Relaxed surfaces of ZnAl2GeN4 (I-42m)

Miller indices refer to the conventional cell with roughly a = 4.5 Å, c = 8.8 Å. A slab's termination, or an adsorbate's site, needn't be the most stable one. Unless it was free, the lattice is the bulk crystal's, which may come from another functional.

A (111) slab (28 Al, 14 Ge, 56 N and 14 Zn atoms), relaxed in r2SCAN with the first 44 atoms held:
112
Lattice="9.7994 0 0 4.0627 11.9475 0 0 0 24.324" pbc="T T F"
Al 1.942 1.006 10.291
Al 2.958 3.993 10.291
Al 3.973 6.98 10.291
Al 4.989 9.966 10.291
N 4.426 5.159 10.546
N 6.458 11.133 10.546
N 3.343 2.195 10.743
N 5.374 8.169 10.743
Ge 8.784 0.345 11.033
Zn 9.799 3.332 11.033
Ge 10.815 6.319 11.033
Zn 11.831 9.306 11.033
N 0.473 1.394 11.42
N 1.557 4.58 11.42
N 2.505 7.368 11.42
N 3.588 10.554 11.42
Al 6.842 2.672 11.774
Al 7.857 5.659 11.774
Al 8.873 8.646 11.774
Al 9.889 11.633 11.774
N 7.295 0.852 12.03
N 9.326 6.826 12.03
N 8.243 3.862 12.227
N 10.274 9.835 12.227
Ge 3.884 2.012 12.516
Zn 4.9 4.998 12.516
Ge 5.915 7.985 12.516
Zn 6.931 10.972 12.516
N 4.425 0.272 12.904
N 5.373 3.061 12.904
N 6.456 6.246 12.904
N 7.405 9.034 12.904
Al 0.926 1.351 13.258
Al 1.942 4.338 13.258
Al 2.958 7.325 13.258
Al 3.973 10.312 13.258
N 2.395 2.518 13.513
N 4.426 8.492 13.513
N 3.343 5.528 13.71
N 5.374 11.502 13.71
Zn 7.768 0.691 13.999
Ge 8.784 3.678 13.999
Zn 9.799 6.665 13.999
Ge 10.815 9.651 13.999
N 6.883 0.381 6.943
N 7.249 1.466 6.942
N 4.382 1.844 7.498
N 6.499 7.786 7.493
Al 3.096 0.65 7.598
Ge 1.028 2.979 7.629
Al 4.085 3.573 7.6
Al 5.166 6.624 7.602
Ge 3.071 8.957 7.623
Al 6.156 9.521 7.6
N 5.405 4.824 7.749
N 7.444 10.801 7.747
Zn 2.168 5.939 8.275
Zn 4.195 11.891 8.308
N 1.543 1.239 8.425
N 2.492 4.057 8.428
N 3.595 7.216 8.415
N 4.553 10.005 8.412
Al 7.88 2.304 8.859
N 9.297 3.483 8.868
N 11.349 9.49 8.867
Al 10.936 11.287 8.859
Al 8.91 5.235 9.036
Al 9.968 8.342 9.038
N 10.246 6.515 9.135
N 8.272 0.518 9.249
Zn 4.882 1.672 9.479
Ge 5.909 4.637 9.533
Zn 6.916 7.645 9.494
Ge 7.951 10.644 9.533
N 6.46 2.896 9.897
N 7.394 5.709 9.92
N 8.476 8.889 9.92
N 9.449 11.687 9.897
N 9.275 1.925 14.335
N 10.238 4.74 14.363
N 11.318 7.919 14.369
N 12.277 10.734 14.353
Al 4.806 0.078 14.725
Al 5.786 3.005 14.723
Al 6.742 6.045 14.76
Al 7.764 9.01 14.76
N 7.245 4.171 14.937
N 9.297 10.205 14.94
N 8.187 7.211 15.21
N 6.094 1.273 15.293
Zn 2.695 2.442 15.546
Ge 3.886 5.316 15.636
Ge 6.023 11.312 15.624
N 3.4 0.548 15.816
N 4.387 3.483 15.824
N 5.372 6.329 15.887
N 6.496 9.596 15.89
Zn 5.046 8.253 16.04
Al 13.086 10.506 16.047
Al 9.95 1.596 16.067
Al 10.742 4.667 16.369
Al 11.813 7.642 16.353
N 2.347 5.837 16.462
N 4.431 11.819 16.456
N 1.148 2.907 16.641
Zn 7.767 4.406 16.729
N 3.287 8.87 16.66
Zn 9.631 9.695 16.717
Ge 9.03 6.939 16.835
Ge 4.872 1.704 16.913
N 9.234 5.276 17.406
N 10.243 8.106 17.391
